Relaxed point defects in C3Sc2 (I4/mmm)

Each is one defect in a periodic cell, named by the atoms that it adds and removes. Nearby atoms may have rearranged, and its site needn't be the most stable one. Unless it was free, the lattice is the bulk crystal's, which may come from another functional.

Cu in place of one Sc atom (C36CuSc23), relaxed in r2SCAN:
60
Lattice="-6.6704 6.6704 0 -1.6676 -8.338 5.1741 1.6676 8.338 5.1741" pbc="T T T"
C -3.335 3.335 0.008
C 0 0 1.22
C -3.335 3.335 1.374
Sc -1.652 1.652 1.648
Sc -5.019 5.019 1.648
Cu 0 0 3.286
Sc -6.682 -0.012 3.538
Sc 0.012 6.682 3.538
Sc -3.329 -3.329 3.613
Sc -3.32 0.004 3.617
Sc -3.335 3.335 3.617
Sc -0.004 3.32 3.617
Sc -6.667 3.35 3.617
Sc -3.35 6.667 3.617
Sc -3.342 9.999 3.613
C -1.666 -5.009 3.825
C -5.009 -1.666 3.825
C -1.633 -1.633 3.836
C -1.647 1.647 3.824
C -5.013 1.658 3.819
C -5.024 5.024 3.824
C -1.658 5.013 3.819
C -5.038 8.303 3.836
C -1.661 8.336 3.825
C -5.005 11.68 3.825
C -1.669 -4.965 5.198
C -1.798 -1.798 5.188
C -4.965 -1.669 5.198
C -5 1.67 5.186
C -1.805 1.805 5.178
C -4.866 4.866 5.178
C -1.67 5 5.186
C -1.705 8.34 5.198
C -4.873 8.468 5.188
C -5.001 11.636 5.198
C -1.672 -5.026 6.57
C -5.026 -1.672 6.57
C -1.669 -1.669 6.56
Sc 0 0 6.564
C -5.024 1.646 6.555
C -1.67 1.67 6.551
C -5 5 6.551
C -1.646 5.024 6.555
C -5.001 8.34 6.56
C -1.644 8.342 6.57
C -4.999 11.696 6.57
Sc -3.335 3.335 6.73
Sc -3.328 -3.328 6.76
Sc -6.695 -0.025 6.833
Sc -3.354 -0.005 6.787
Sc -6.675 3.316 6.787
Sc 0.005 3.354 6.787
Sc -3.316 6.675 6.787
Sc 0.025 6.695 6.833
Sc -3.343 9.998 6.76
Sc -1.662 1.662 8.704
Sc -5.008 5.008 8.704
C 0 0 8.867
C -3.335 3.335 8.99
C 0 0 10.218

Cu in place of one C atom (C35CuSc24), relaxed in r2SCAN:
60
Lattice="-6.6704 6.6704 0 -1.6676 -8.338 5.1741 1.6676 8.338 5.1741" pbc="T T T"
Cu 0 0 0
C -3.335 3.335 0
C -3.335 3.335 1.366
Sc -1.63 1.63 1.613
Sc -5.04 5.04 1.613
C 0 0 1.768
Sc -3.334 -3.334 3.576
Sc -6.711 -0.041 3.561
Sc -3.346 0 3.57
Sc -6.67 3.324 3.57
Sc -3.335 3.335 3.57
Sc 0 3.346 3.57
Sc -3.324 6.67 3.57
Sc 0.041 6.711 3.561
Sc -3.336 10.005 3.576
Sc 0 0 3.743
C -1.668 -4.991 3.799
C -4.991 -1.668 3.799
C -1.68 -1.68 3.816
C -5.01 1.66 3.804
C -1.683 1.683 3.815
C -4.987 4.987 3.815
C -1.66 5.01 3.804
C -1.68 8.338 3.799
C -4.99 8.351 3.816
C -5.003 11.661 3.799
C -1.673 -5 5.174
C -5 -1.673 5.174
C -1.713 -1.713 5.174
C -4.988 1.682 5.174
C -1.716 1.716 5.174
C -4.954 4.954 5.174
C -1.682 4.988 5.174
C -1.67 8.344 5.174
C -4.958 8.383 5.174
C -4.997 11.671 5.174
C -1.668 -4.991 6.55
C -4.991 -1.668 6.55
C -1.68 -1.68 6.532
C -5.01 1.66 6.544
C -1.683 1.683 6.533
C -4.987 4.987 6.533
C -1.66 5.01 6.544
C -1.68 8.338 6.55
C -4.99 8.351 6.532
C -5.003 11.661 6.55
Sc 0 0 6.605
Sc -3.334 -3.334 6.772
Sc -6.711 -0.041 6.787
Sc -3.346 0 6.778
Sc -6.67 3.324 6.778
Sc -3.335 3.335 6.778
Sc 0 3.346 6.778
Sc -3.324 6.67 6.778
Sc 0.041 6.711 6.787
Sc -3.336 10.005 6.772
C 0 0 8.58
Sc -1.63 1.63 8.735
Sc -5.04 5.04 8.735
C -3.335 3.335 8.982
